Relaxed structures: Fm-3m SrCl2(111) on P-3m1 BaMg2Sb2(0001)

1 cell of SrCl2(111) on 1 of BaMg2Sb2(0001), with [1-10] along [11-20]; the film is strained by −3.0% and −3.0% in the plane and +4.2% along its normal. The learned potential PET-MAD placed the film on the substrate, for up to three pairs of terminations. DFT then relaxed up to 6 Å on each side of the interface, with the rest of the substrate held and the rest of the film rigid, and the same atoms of each slab alone.

The interface (3 Ba, 10 Cl, 6 Mg, 6 Sb and 5 Sr atoms), relaxed in r2SCAN+rVV10:
30
Lattice="4.7759 0 0 -2.3879 4.136 0 0 0 57.6" pbc="T T F"
Mg 2.384 1.381 7.136
Sb -0.002 2.758 7.669
Ba 0.001 0.003 9.974
Sb 2.388 1.379 12.156
Mg 0 2.757 13.034
Mg 2.388 1.379 15.052
Sb 0 2.757 15.929
Ba 0 0 18.117
Sb 2.388 1.379 20.305
Mg 0 2.757 21.183
Mg 2.388 1.379 23.201
Sb 0 2.757 24.078
Ba 0 0.001 26.261
Sb 2.387 1.381 28.535
Mg -0.001 2.76 29.106
Cl 0.002 2.76 31.583
Sr 2.39 1.382 32.505
Cl 0.003 0.003 33.618
Cl 2.385 1.386 35.606
Sr -0.003 0.008 36.689
Cl -0.003 2.765 37.773
Cl -0.003 0.007 39.793
Sr -0.003 2.765 40.877
Cl 2.385 1.386 41.96
Cl -0.003 2.765 43.98
Sr 2.385 1.386 45.064
Cl -0.001 0.009 46.147
Cl 2.365 1.374 48.147
Sr 2.364 4.131 49.233
Cl -0.021 2.755 50.411

The strained slab of Fm-3m SrCl2(111) alone (10 Cl and 5 Sr atoms), relaxed in r2SCAN+rVV10:
15
Lattice="4.7759 0 0 -2.3879 4.136 0 0 0 33.6" pbc="T T F"
Cl 0.001 2.769 7.26
Sr 2.384 1.395 8.45
Cl -0.002 0.015 9.537
Cl 2.386 1.392 11.534
Sr -0.002 0.014 12.617
Cl -0.002 2.771 13.701
Cl -0.002 0.014 15.721
Sr -0.002 2.771 16.805
Cl 2.386 1.392 17.889
Cl -0.002 2.771 19.909
Sr 2.386 1.392 20.993
Cl 0 0.015 22.075
Cl 2.366 1.38 24.075
Sr 4.753 0.001 25.162
Cl -0.02 2.761 26.34
